Relaxed crystal structures

W2Pt2C (P-3m1), relaxed in r2SCAN:
{"group": "P-3m1", "cell": {"a": 3.035, "c": 8.712}, "sites": [["C", "1a", 0, 0, 0], ["W", "2d", "1/3", "2/3", 0.132], ["Pt", "2d", "2/3", "1/3", 0.3709]]}

W4Pd2C3 (P63/mmc), relaxed in r2SCAN:
{"group": "P6_3/mmc", "cell": {"a": 2.887, "c": 30.186}, "sites": [["Pd", "4f", "1/3", "2/3", 0.0387], ["W", "4e", 0, 0, 0.1093], ["C", "4f", "1/3", "2/3", 0.1555], ["W", "4e", 0, 0, 0.2029], ["C", "2c", "1/3", "2/3", 0.25]]}

W4Pt2C3 (P63/mmc), relaxed in r2SCAN:
{"group": "P6_3/mmc", "cell": {"a": 2.887, "c": 30.305}, "sites": [["Pt", "4f", "1/3", "2/3", 0.0395], ["W", "4e", 0, 0, 0.1099], ["C", "4f", "1/3", "2/3", 0.1558], ["W", "4e", 0, 0, 0.203], ["C", "2c", "1/3", "2/3", 0.25]]}

W2Pt2C (P63/mmc), relaxed in r2SCAN:
{"group": "P6_3/mmc", "cell": {"a": 2.869, "c": 18.958}, "sites": [["Pt", "4f", "1/3", "2/3", 0.0634], ["W", "4e", 0, 0, 0.1762], ["C", "2c", "1/3", "2/3", 0.25]]}

W2Ir2C (P63/mmc), relaxed in r2SCAN:
{"group": "P6_3/mmc", "cell": {"a": 2.833, "c": 18.878}, "sites": [["Ir", "4f", "1/3", "2/3", 0.0626], ["W", "4e", 0, 0, 0.1752], ["C", "2c", "1/3", "2/3", 0.25]]}

W2Pt2C (R-3m), relaxed in r2SCAN:
{"group": "R-3m", "cell": {"a": 2.885, "c": 28.043}, "sites": [["C", "3a", 0, 0, 0], ["W", "6c", 0, 0, 0.3812], ["Pt", "6c", 0, 0, 0.1243]]}
